Relaxed structures: R-3m Sb(0001) on Fm-3m MgSe(100)

7 cells of Sb(0001) on 8 of MgSe(100), with [10-10] along [011]; the film is strained by +2.8% and +1.7% in the plane and −3.1% along its normal. The learned potential PET-MAD placed the film on the substrate, for up to three pairs of terminations. DFT then relaxed up to 6 Å on each side of the interface, with the rest of the substrate held and the rest of the film rigid, and the same atoms of each slab alone.

The interface (Mg56Sb56Se56), relaxed in r2SCAN+rVV10:
168
Lattice="-7.7089 0 0 -3.8544 -15.4178 0 0 0 46.08" pbc="T T F"
Se -9.63 -13.498 7.016
Se -5.775 -13.498 7.016
Se -9.63 -9.643 7.016
Se -5.775 -9.643 7.016
Se -5.775 -5.789 7.016
Se -1.921 -5.789 7.016
Se -5.775 -1.935 7.016
Se -1.921 -1.935 7.016
Mg -7.704 -11.567 7.23
Mg -3.849 -11.567 7.23
Mg -7.704 -7.713 7.23
Mg -3.849 -7.713 7.23
Mg -7.704 -3.858 7.23
Mg -3.849 -3.858 7.23
Mg -7.704 -0.004 7.23
Mg -3.849 -0.004 7.23
Mg -9.635 -13.489 9.753
Mg -5.781 -13.489 9.753
Mg -9.635 -9.635 9.753
Mg -5.781 -9.635 9.753
Mg -5.781 -5.781 9.753
Mg -1.926 -5.781 9.753
Mg -5.781 -1.926 9.753
Mg -1.926 -1.926 9.753
Se -7.71 -11.566 9.86
Se -3.856 -11.566 9.86
Se -7.71 -7.712 9.86
Se -3.856 -7.712 9.86
Se -7.71 -3.857 9.86
Se -3.856 -3.857 9.86
Se -3.856 -0.003 9.86
Se -0.002 -0.003 9.86
Se -9.636 -13.491 12.548
Se -5.782 -13.491 12.548
Mg -7.709 -11.563 12.548
Mg -3.854 -11.563 12.548
Se -9.636 -9.636 12.548
Se -5.782 -9.636 12.548
Mg -7.709 -7.709 12.548
Mg -3.854 -7.709 12.548
Se -5.782 -5.782 12.548
Se -1.927 -5.782 12.548
Mg -7.709 -3.854 12.548
Mg -3.854 -3.854 12.548
Se -5.782 -1.927 12.548
Se -1.927 -1.927 12.548
Mg -3.854 0 12.548
Mg 0 0 12.548
Mg -9.636 -13.491 15.273
Mg -5.782 -13.491 15.273
Se -7.709 -11.563 15.273
Se -3.854 -11.563 15.273
Mg -9.636 -9.636 15.273
Mg -5.782 -9.636 15.273
Se -7.709 -7.709 15.273
Se -3.854 -7.709 15.273
Mg -5.782 -5.782 15.273
Mg -1.927 -5.782 15.273
Se -7.709 -3.854 15.273
Se -3.854 -3.854 15.273
Mg -5.782 -1.927 15.273
Mg -1.927 -1.927 15.273
Se -3.854 0 15.273
Se 0 0 15.273
Se -9.636 -13.491 17.999
Se -5.782 -13.491 17.999
Mg -7.709 -11.563 17.999
Mg -3.854 -11.563 17.999
Se -9.636 -9.636 17.999
Se -5.782 -9.636 17.999
Mg -7.709 -7.709 17.999
Mg -3.854 -7.709 17.999
Se -5.782 -5.782 17.999
Se -1.927 -5.782 17.999
Mg -7.709 -3.854 17.999
Mg -3.854 -3.854 17.999
Se -5.782 -1.927 17.999
Se -1.927 -1.927 17.999
Mg -3.854 0 17.999
Mg 0 0 17.999
Se -3.856 -15.415 20.717
Se -7.704 -11.562 20.685
Se -3.86 -11.561 20.715
Se -7.704 -7.706 20.688
Se -3.859 -7.707 20.716
Se -7.706 -3.851 20.708
Se -3.854 -3.853 20.716
Se -3.851 0.001 20.703
Mg -9.645 -13.489 20.764
Mg -5.772 -13.492 20.769
Mg -9.648 -9.633 20.76
Mg -5.77 -9.633 20.766
Mg -5.773 -5.775 20.771
Mg -1.934 -5.779 20.767
Mg -5.781 -1.923 20.773
Mg -1.924 -1.928 20.774
Mg -7.71 -15.4 23.333
Mg -7.709 -11.557 23.286
Mg -7.709 -7.711 23.295
Mg -3.854 -11.561 23.391
Mg -3.854 -7.702 23.391
Mg -7.709 -3.866 23.351
Mg -3.854 -3.838 23.38
Mg -7.708 -0.006 23.386
Se -9.635 -13.474 23.492
Se -5.784 -13.488 23.523
Se -9.633 -9.635 23.483
Se -5.788 -9.633 23.524
Se -5.783 -5.777 23.522
Se -1.926 -5.792 23.497
Se -5.78 -1.912 23.512
Se -1.926 -1.933 23.517
Sb -7.768 -5.083 26.547
Sb -3.9 -3.002 26.547
Sb -7.75 -0.685 26.549
Sb -7.772 -14.008 26.552
Sb -3.882 -11.736 26.553
Sb -7.776 -9.541 26.558
Sb -3.885 -7.377 26.551
Sb -10.327 -13.938 28.041
Sb -6.456 -11.768 27.996
Sb -6.457 -7.322 27.998
Sb -2.614 -5.166 28.034
Sb -6.461 -2.909 28.017
Sb -2.604 -0.773 28.013
Sb -2.622 -9.552 28.05
Sb -5.199 -13.958 30.253
Sb -9.057 -11.756 30.262
Sb -5.198 -9.553 30.251
Sb -9.057 -7.35 30.262
Sb -5.2 -5.148 30.253
Sb -1.347 -2.945 30.257
Sb -5.202 -0.744 30.259
Sb -7.775 -13.959 31.728
Sb -3.92 -11.756 31.728
Sb -7.775 -9.553 31.728
Sb -3.92 -7.351 31.728
Sb -7.775 -5.149 31.728
Sb -3.92 -2.946 31.728
Sb -7.775 -0.743 31.728
Sb -10.345 -13.959 33.92
Sb -6.49 -11.756 33.92
Sb -2.636 -9.553 33.92
Sb -6.49 -7.351 33.92
Sb -2.636 -5.149 33.92
Sb -6.49 -2.946 33.92
Sb -2.636 -0.743 33.92
Sb -5.201 -13.962 35.367
Sb -9.056 -11.759 35.367
Sb -5.201 -9.557 35.367
Sb -9.056 -7.354 35.367
Sb -5.201 -5.152 35.367
Sb -1.347 -2.949 35.367
Sb -5.201 -0.747 35.367
Sb -7.756 -13.955 37.644
Sb -3.901 -11.753 37.644
Sb -7.756 -9.55 37.644
Sb -3.901 -7.348 37.644
Sb -7.756 -5.145 37.644
Sb -3.901 -2.943 37.644
Sb -7.756 -0.74 37.644
Sb -10.316 -13.958 39.095
Sb -6.462 -11.755 39.095
Sb -2.607 -9.553 39.095
Sb -6.462 -7.35 39.095
Sb -2.607 -5.148 39.095
Sb -6.462 -2.945 39.095
Sb -2.607 -0.743 39.095

The strained slab of R-3m Sb(0001) alone (Sb56), relaxed in r2SCAN+rVV10:
56
Lattice="-7.7089 0 0 -3.8544 -15.4178 0 0 0 25.6" pbc="T T F"
Sb -7.758 -13.95 6.51
Sb -3.904 -11.748 6.51
Sb -7.758 -9.545 6.51
Sb -3.904 -7.343 6.51
Sb -7.758 -5.14 6.51
Sb -3.904 -2.938 6.51
Sb -7.758 -0.735 6.51
Sb -10.335 -13.95 7.995
Sb -6.481 -11.747 7.995
Sb -2.626 -9.545 7.995
Sb -6.481 -7.342 7.995
Sb -2.626 -5.14 7.995
Sb -6.481 -2.937 7.995
Sb -2.626 -0.735 7.995
Sb -5.179 -13.955 10.242
Sb -9.034 -11.753 10.242
Sb -5.179 -9.55 10.242
Sb -9.034 -7.348 10.242
Sb -5.179 -5.145 10.242
Sb -1.325 -2.942 10.242
Sb -5.179 -0.74 10.242
Sb -7.755 -13.955 11.71
Sb -3.9 -11.752 11.71
Sb -7.755 -9.55 11.71
Sb -3.9 -7.347 11.71
Sb -7.755 -5.145 11.71
Sb -3.9 -2.942 11.71
Sb -7.755 -0.74 11.71
Sb -10.324 -13.955 13.902
Sb -6.47 -11.752 13.902
Sb -2.615 -9.55 13.902
Sb -6.47 -7.347 13.902
Sb -2.615 -5.145 13.902
Sb -6.47 -2.942 13.902
Sb -2.615 -0.74 13.902
Sb -5.181 -13.958 15.349
Sb -9.035 -11.755 15.349
Sb -5.181 -9.553 15.349
Sb -9.035 -7.351 15.349
Sb -5.181 -5.148 15.349
Sb -1.327 -2.945 15.349
Sb -5.181 -0.743 15.349
Sb -7.736 -13.952 17.626
Sb -3.881 -11.749 17.626
Sb -7.736 -9.547 17.626
Sb -3.881 -7.344 17.626
Sb -7.736 -5.142 17.626
Sb -3.881 -2.939 17.626
Sb -7.736 -0.737 17.626
Sb -10.296 -13.954 19.077
Sb -6.441 -11.752 19.077
Sb -2.587 -9.549 19.077
Sb -6.441 -7.347 19.077
Sb -2.587 -5.144 19.077
Sb -6.441 -2.942 19.077
Sb -2.587 -0.739 19.077
